Relaxed structures from a DFT study of Ti(NH3)Cp adsorbed on N/Ti-terminated TiN(100)

They can include metastable forms and reference structures, such as a clean host or a free molecule. Learned potentials proposed many of the starting structures, and made any amorphous part.

A slab (C5H8N49Ti49), relaxed in rev-vdW-DF2 with the first 48 atoms held:
111
Lattice="10.7848 0 0 -4.148 9.9552 0 0 0 25" pbc="T T F"
N 0.01 0 6
Ti 2.084 0.415 6
N 4.158 0.83 6
Ti 6.232 1.244 6
N 8.306 1.659 6
Ti -0.405 2.074 6
N 1.669 2.489 6
Ti 3.743 2.904 6
N 5.817 3.318 6
Ti 7.891 3.733 6
N -0.82 4.148 6
Ti 1.254 4.563 6
N 3.328 4.978 6
Ti 5.402 5.392 6
N 7.476 5.807 6
Ti -1.234 6.222 6
N 0.84 6.637 6
Ti 2.914 7.052 6
N 4.988 7.466 6
Ti 7.062 7.881 6
N -1.649 8.296 6
Ti 0.425 8.711 6
N 2.499 9.126 6
Ti 4.573 9.54 6
Ti 0.01 0 8.115
N 2.084 0.415 8.115
Ti 4.158 0.83 8.115
N 6.232 1.244 8.115
Ti 8.306 1.659 8.115
N -0.405 2.074 8.115
Ti 1.669 2.489 8.115
N 3.743 2.904 8.115
Ti 5.817 3.318 8.115
N 7.891 3.733 8.115
Ti -0.82 4.148 8.115
N 1.254 4.563 8.115
Ti 3.328 4.978 8.115
N 5.402 5.392 8.115
Ti 7.476 5.807 8.115
N -1.234 6.222 8.115
Ti 0.84 6.637 8.115
N 2.914 7.052 8.115
Ti 4.988 7.466 8.115
N 7.062 7.881 8.115
Ti -1.649 8.296 8.115
N 0.425 8.711 8.115
Ti 2.499 9.126 8.115
N 4.573 9.54 8.115
N 0.011 0 10.239
Ti 2.096 0.432 10.228
Ti 6.214 1.256 10.232
N 8.306 1.659 10.242
Ti -0.396 2.078 10.216
Ti 7.886 3.731 10.216
N -0.819 4.148 10.243
Ti 1.267 4.546 10.229
N 3.329 4.972 10.225
Ti 5.399 5.378 10.227
N 7.477 5.808 10.24
Ti -1.234 6.217 10.21
N 0.839 6.637 10.238
Ti 2.915 7.046 10.224
N 4.989 7.466 10.236
Ti 7.061 7.88 10.209
N -1.65 8.297 10.238
Ti 0.425 8.726 10.222
N 2.499 9.128 10.242
Ti 4.569 9.542 10.21
N 4.159 0.834 10.25
N 1.671 2.489 10.254
Ti 3.744 2.899 10.322
N 5.817 3.317 10.254
Ti 8.319 1.647 12.232
Ti -0.826 4.159 12.236
Ti 3.323 5.018 12.244
Ti 7.481 5.823 12.234
Ti 0.818 6.639 12.221
Ti 5.007 7.478 12.222
Ti -1.665 8.29 12.224
Ti 2.516 9.13 12.228
Ti -4.142 9.941 12.229
Ti 4.165 0.784 12.306
Ti 1.589 2.468 12.302
Ti 5.901 3.336 12.302
N 2.069 0.396 12.379
N 6.255 1.233 12.378
N -0.414 2.071 12.398
N 3.742 2.918 12.367
N 7.903 3.738 12.397
N 1.237 4.578 12.387
N 5.416 5.413 12.385
N -1.235 6.226 12.384
N 2.913 7.061 12.408
N 7.062 7.882 12.386
N 0.426 8.698 12.372
N 4.576 9.539 12.384
Ti 3.737 3.019 14.308
H 3.081 5.992 14.305
H 0.221 9.928 14.423
N 3.245 5.139 14.886
C 4.188 0.897 14.986
H 6.278 1.67 15.336
H 1.978 0.777 15.415
H 2.381 5.003 15.43
H 4.004 5.386 15.536
C 2.935 1.256 15.597
C 5.216 1.731 15.555
C 3.205 2.279 16.541
C 4.595 2.567 16.515
H 5.1 3.331 17.106
H 2.46 2.781 17.156

A slab (C5H8N49Ti49), relaxed in rev-vdW-DF2 with the first 48 atoms held:
111
Lattice="10.7848 0 0 -4.148 9.9552 0 0 0 25" pbc="T T F"
N 0.01 0 6
Ti 2.084 0.415 6
N 4.158 0.83 6
Ti 6.232 1.244 6
N 8.306 1.659 6
Ti -0.405 2.074 6
N 1.669 2.489 6
Ti 3.743 2.904 6
N 5.817 3.318 6
Ti 7.891 3.733 6
N -0.82 4.148 6
Ti 1.254 4.563 6
N 3.328 4.978 6
Ti 5.402 5.392 6
N 7.476 5.807 6
Ti -1.234 6.222 6
N 0.84 6.637 6
Ti 2.914 7.052 6
N 4.988 7.466 6
Ti 7.062 7.881 6
N -1.649 8.296 6
Ti 0.425 8.711 6
N 2.499 9.126 6
Ti 4.573 9.54 6
Ti 0.01 0 8.115
N 2.084 0.415 8.115
Ti 4.158 0.83 8.115
N 6.232 1.244 8.115
Ti 8.306 1.659 8.115
N -0.405 2.074 8.115
Ti 1.669 2.489 8.115
N 3.743 2.904 8.115
Ti 5.817 3.318 8.115
N 7.891 3.733 8.115
Ti -0.82 4.148 8.115
N 1.254 4.563 8.115
Ti 3.328 4.978 8.115
N 5.402 5.392 8.115
Ti 7.476 5.807 8.115
N -1.234 6.222 8.115
Ti 0.84 6.637 8.115
N 2.914 7.052 8.115
Ti 4.988 7.466 8.115
N 7.062 7.881 8.115
Ti -1.649 8.296 8.115
N 0.425 8.711 8.115
Ti 2.499 9.126 8.115
N 4.573 9.54 8.115
Ti 2.08 0.401 10.227
N 4.159 0.83 10.24
Ti 6.233 1.239 10.21
N 8.305 1.659 10.239
Ti -0.404 2.068 10.224
N 1.67 2.489 10.236
Ti 3.743 2.902 10.208
N 5.816 3.319 10.237
Ti 7.892 3.748 10.223
N -0.82 4.15 10.242
Ti 1.25 4.564 10.21
N 3.329 4.978 10.239
Ti 5.414 5.41 10.228
N 7.477 5.811 10.25
Ti -1.253 6.233 10.233
N 0.839 6.636 10.242
Ti 2.922 7.056 10.216
Ti 0.42 8.709 10.217
N 2.499 9.126 10.242
Ti 4.585 9.524 10.229
N -4.138 9.949 10.225
N 4.989 7.467 10.253
Ti 7.062 7.877 10.322
N -1.649 8.295 10.254
Ti 0.003 0.04 12.244
Ti 4.163 0.845 12.234
Ti 8.285 1.661 12.222
Ti 1.688 2.501 12.222
Ti 5.801 3.312 12.223
Ti -0.803 4.152 12.229
Ti 3.324 4.963 12.228
Ti 0.852 6.625 12.233
Ti 2.492 9.137 12.236
Ti 7.483 5.762 12.306
Ti 4.907 7.446 12.301
Ti -1.566 8.312 12.302
N 2.097 0.436 12.385
N 6.231 1.248 12.384
N -0.405 2.084 12.408
N 3.743 2.904 12.386
N 7.891 3.721 12.372
N 1.258 4.561 12.384
N 5.387 5.373 12.377
N -1.213 6.21 12.38
N 2.904 7.048 12.398
N 7.06 7.895 12.367
N 0.436 8.715 12.397
N 4.555 9.555 12.387
H -0.195 1.023 14.304
Ti 7.043 7.994 14.308
H 7.655 4.943 14.421
N -0.027 0.172 14.886
C 7.471 5.867 14.984
H 5.254 5.761 15.379
H -1.224 6.624 15.369
H 9.922 0.069 15.478
H 0.775 0.401 15.489
C 6.211 6.233 15.578
C -2.289 6.691 15.572
C 6.474 7.25 16.529
C -2.919 7.529 16.526
H 5.722 7.755 17.135
H -2.418 8.286 17.128

A slab (C5H8N49Ti49), relaxed in rev-vdW-DF2 with the first 48 atoms held:
111
Lattice="10.7848 0 0 -4.148 9.9552 0 0 0 25" pbc="T T F"
N 0.01 0 6
Ti 2.084 0.415 6
N 4.158 0.83 6
Ti 6.232 1.244 6
N 8.306 1.659 6
Ti -0.405 2.074 6
N 1.669 2.489 6
Ti 3.743 2.904 6
N 5.817 3.318 6
Ti 7.891 3.733 6
N -0.82 4.148 6
Ti 1.254 4.563 6
N 3.328 4.978 6
Ti 5.402 5.392 6
N 7.476 5.807 6
Ti -1.234 6.222 6
N 0.84 6.637 6
Ti 2.914 7.052 6
N 4.988 7.466 6
Ti 7.062 7.881 6
N -1.649 8.296 6
Ti 0.425 8.711 6
N 2.499 9.126 6
Ti 4.573 9.54 6
Ti 0.01 0 8.115
N 2.084 0.415 8.115
Ti 4.158 0.83 8.115
N 6.232 1.244 8.115
Ti 8.306 1.659 8.115
N -0.405 2.074 8.115
Ti 1.669 2.489 8.115
N 3.743 2.904 8.115
Ti 5.817 3.318 8.115
N 7.891 3.733 8.115
Ti -0.82 4.148 8.115
N 1.254 4.563 8.115
Ti 3.328 4.978 8.115
N 5.402 5.392 8.115
Ti 7.476 5.807 8.115
N -1.234 6.222 8.115
Ti 0.84 6.637 8.115
N 2.914 7.052 8.115
Ti 4.988 7.466 8.115
N 7.062 7.881 8.115
Ti -1.649 8.296 8.115
N 0.425 8.711 8.115
Ti 2.499 9.126 8.115
N 4.573 9.54 8.115
N 0.01 0.001 10.239
Ti 2.085 0.424 10.216
N 4.158 0.83 10.242
Ti 6.227 1.243 10.21
N 8.307 1.659 10.237
Ti -0.393 2.091 10.228
Ti 3.723 2.908 10.229
N 5.817 3.318 10.239
Ti 7.905 3.739 10.223
N 3.323 4.976 10.226
Ti 5.396 5.391 10.224
N 7.478 5.808 10.242
Ti -1.217 6.209 10.232
Ti 2.902 7.043 10.227
N 4.987 7.468 10.236
Ti 7.065 7.878 10.21
N -1.649 8.295 10.242
Ti 0.425 8.705 10.217
N 2.499 9.127 10.24
Ti 4.572 9.54 10.209
N 1.669 2.49 10.253
N -0.816 4.15 10.25
Ti 1.25 4.562 10.322
N 0.838 6.636 10.254
Ti 4.171 0.828 12.236
Ti 8.307 1.642 12.224
Ti 5.827 3.3 12.222
Ti 3.368 4.987 12.244
Ti 7.474 5.824 12.229
Ti 4.991 7.488 12.222
Ti -1.665 8.303 12.232
Ti 2.511 9.136 12.234
Ti 6.635 9.945 12.229
Ti 1.681 2.407 12.301
Ti -0.864 4.136 12.306
Ti 0.823 6.72 12.302
N 2.085 0.405 12.398
N 6.236 1.245 12.384
N -0.417 2.053 12.378
N 3.764 2.893 12.387
N 7.879 3.729 12.372
N 1.268 4.567 12.367
N 5.412 5.396 12.408
N -1.254 6.238 12.379
N 2.928 7.072 12.385
N 7.059 7.884 12.384
N 0.425 8.723 12.397
N 4.574 9.54 12.386
Ti 1.363 4.597 14.308
H 4.354 5.167 14.305
H 9.096 3.988 14.422
N 3.502 5.002 14.886
C -0.766 4.18 14.985
H -0.872 6.403 15.348
H -0.012 2.096 15.401
H 3.721 4.186 15.475
H 3.415 5.828 15.493
C 0.055 3.163 15.589
C -0.4 5.448 15.561
C 0.891 3.805 16.536
C 0.614 5.197 16.519
H 1.646 3.312 17.148
H 1.119 5.957 17.115
